Relaxed structures: Immm V3B4(001) on P42/mnm SnO2(110)

5 cells of V3B4(001) on 2 of SnO2(110), with [2-10] along [001]; the film is strained by +0.0% and −3.9% in the plane and +0.8% along its normal. The learned potential PET-MAD placed the film on the substrate, for up to three pairs of terminations. DFT then relaxed up to 6 Å on each side of the interface, with the rest of the substrate held and the rest of the film rigid, and the same atoms of each slab alone.

The interface (40 B, 48 O, 24 Sn and 30 V atoms), relaxed in r2SCAN+rVV10:
142
Lattice="6.4097 0 0 0 6.7203 0 0 0 46.08" pbc="T T F"
O 3.204 0 6.888
O 6.409 0 6.888
O 1.602 2.111 8.061
O 4.807 2.111 8.061
O 1.602 4.6 8.059
O 4.806 4.6 8.059
Sn 1.602 6.716 8.053
Sn 4.807 6.716 8.053
Sn 3.204 3.356 8.324
Sn 6.409 3.356 8.324
O 0.001 6.716 9.501
O 3.206 6.716 9.501
O -0.001 3.359 10.317
O 3.204 3.359 10.317
Sn 0 6.718 11.547
Sn 3.205 6.718 11.547
O 1.603 1.313 11.594
O 4.807 1.313 11.594
Sn 1.602 3.358 11.637
Sn 4.807 3.358 11.637
O 1.602 5.403 11.595
O 4.807 5.403 11.595
O 0 3.36 12.893
O 3.205 3.36 12.893
O 0 0 13.641
O 3.205 0 13.641
Sn 1.602 0 14.947
Sn 4.807 0 14.947
O 1.602 2.054 14.947
O 4.807 2.054 14.947
Sn 0 3.36 14.947
Sn 3.205 3.36 14.947
O 1.602 4.666 14.947
O 4.807 4.666 14.947
O 0 0 16.253
O 3.205 0 16.253
O 0 3.36 17.001
O 3.205 3.36 17.001
Sn 0 0 18.308
Sn 3.205 0 18.308
O 1.602 1.306 18.308
O 4.807 1.306 18.308
Sn 1.602 3.36 18.308
Sn 4.807 3.36 18.308
O 1.602 5.414 18.308
O 4.807 5.414 18.308
O 0 3.36 19.614
O 3.205 3.36 19.614
O 0 0 20.362
O 3.205 0 20.362
Sn 3.204 3.361 21.619
Sn 6.406 3.357 21.614
O 1.598 4.639 21.586
O 4.807 4.635 21.561
O 1.599 2.039 21.7
Sn 1.598 6.689 21.701
Sn 4.81 6.678 21.692
O 4.807 2.031 21.754
O 3.209 6.515 23.016
O 6.402 6.474 23.051
O 6.394 3.642 23.664
O 3.213 3.667 23.659
O 1.561 1.363 24.401
O 4.804 1.307 24.6
Sn 1.593 3.296 24.838
Sn 4.824 3.333 24.892
Sn 0.019 0.121 25.148
Sn 3.168 0.211 25.074
O 4.817 5.198 25.73
O 3.208 2.809 26.05
O 1.295 4.939 26.039
O 6.393 2.763 26.227
V 2.002 6.471 27.617
V 5.918 1.339 27.701
V 0.704 3.97 27.669
V 4.582 5.281 27.718
V 3.294 2.602 27.843
B 3.949 0.57 28.39
B 1.394 1.893 28.485
B 5.204 3.288 28.505
B 2.667 4.592 28.487
B 0.079 5.961 28.465
B 2.66 1.195 29.348
B 5.213 6.63 29.338
B 0.093 2.583 29.364
B 3.939 3.952 29.393
B 1.37 5.278 29.365
V 0.731 0.564 30.224
V 4.578 1.903 30.238
V 2.008 3.26 30.246
V 5.864 4.609 30.241
V 3.294 5.951 30.232
B 2.655 1.231 31.097
B 0.09 2.585 31.101
B 3.938 3.935 31.116
B 1.373 5.276 31.1
B 5.215 6.619 31.093
B 3.936 0.567 32.044
B 1.372 1.91 32.044
B 5.22 3.256 32.047
B 2.652 4.605 32.048
B 0.089 5.947 32.044
V 5.859 1.241 32.724
V 3.295 2.585 32.724
V 0.731 3.929 32.724
V 4.577 5.273 32.724
V 2.013 6.617 32.724
V 3.935 0.569 34.364
V 1.371 1.913 34.364
V 5.217 3.257 34.364
V 2.653 4.601 34.364
V 0.089 5.945 34.364
B 5.859 1.24 35.05
B 3.295 2.584 35.05
B 0.731 3.928 35.05
B 4.577 5.272 35.05
B 2.013 6.616 35.05
B 0.73 0.568 35.988
B 4.576 1.912 35.988
B 2.012 3.256 35.988
B 5.858 4.6 35.988
B 3.294 5.944 35.988
V 2.654 1.24 36.821
V 0.09 2.584 36.821
V 3.936 3.928 36.821
V 1.372 5.272 36.821
V 5.218 6.616 36.821
B 0.731 0.567 37.724
B 4.577 1.911 37.724
B 2.013 3.256 37.724
B 5.859 4.599 37.724
B 3.295 5.944 37.724
B 5.859 1.236 38.696
B 3.295 2.58 38.696
B 0.731 3.924 38.696
B 4.577 5.268 38.696
B 2.013 6.612 38.696
V 3.936 0.567 39.237
V 1.372 1.911 39.237
V 5.217 3.255 39.237
V 2.654 4.599 39.237
V 0.09 5.943 39.237

The strained slab of Immm V3B4(001) alone (40 B and 30 V atoms), relaxed in r2SCAN+rVV10:
70
Lattice="6.4097 0 0 0 6.7203 0 0 0 25.6" pbc="T T F"
V 5.85 1.192 7.069
V 3.286 2.537 7.069
V 0.722 3.881 7.069
V 4.568 5.225 7.069
V 2.004 6.569 7.069
B 3.927 0.52 7.662
B 1.363 1.864 7.662
B 5.209 3.208 7.662
B 2.645 4.553 7.662
B 0.081 5.897 7.662
B 2.645 1.193 8.602
B 0.081 2.537 8.602
B 3.927 3.881 8.602
B 1.363 5.225 8.602
B 5.209 6.569 8.602
V 0.722 0.521 9.498
V 4.568 1.865 9.498
V 2.004 3.209 9.498
V 5.85 4.553 9.498
V 3.286 5.897 9.498
B 2.645 1.193 10.351
B 0.081 2.537 10.351
B 3.927 3.881 10.351
B 1.363 5.225 10.351
B 5.209 6.569 10.351
B 3.927 0.521 11.291
B 1.363 1.865 11.291
B 5.209 3.209 11.291
B 2.645 4.553 11.291
B 0.081 5.897 11.291
V 5.85 1.193 11.977
V 3.286 2.537 11.977
V 0.722 3.881 11.977
V 4.568 5.225 11.977
V 2.004 6.569 11.977
V 3.926 0.52 13.617
V 1.363 1.864 13.617
V 5.208 3.208 13.617
V 2.645 4.552 13.617
V 0.081 5.896 13.617
B 5.85 1.191 14.304
B 3.286 2.535 14.304
B 0.722 3.879 14.304
B 4.568 5.223 14.304
B 2.004 6.568 14.304
B 0.722 0.519 15.242
B 4.567 1.863 15.242
B 2.004 3.207 15.242
B 5.849 4.551 15.242
B 3.286 5.896 15.242
V 2.645 1.192 16.074
V 0.081 2.536 16.074
V 3.927 3.88 16.074
V 1.363 5.224 16.074
V 5.209 6.568 16.074
B 0.722 0.519 16.978
B 4.568 1.863 16.978
B 2.004 3.207 16.978
B 5.85 4.551 16.978
B 3.286 5.895 16.978
B 5.85 1.187 17.949
B 3.286 2.531 17.949
B 0.723 3.875 17.949
B 4.568 5.219 17.949
B 2.005 6.563 17.949
V 3.927 0.518 18.49
V 1.363 1.862 18.49
V 5.209 3.206 18.49
V 2.645 4.55 18.49
V 0.081 5.894 18.49
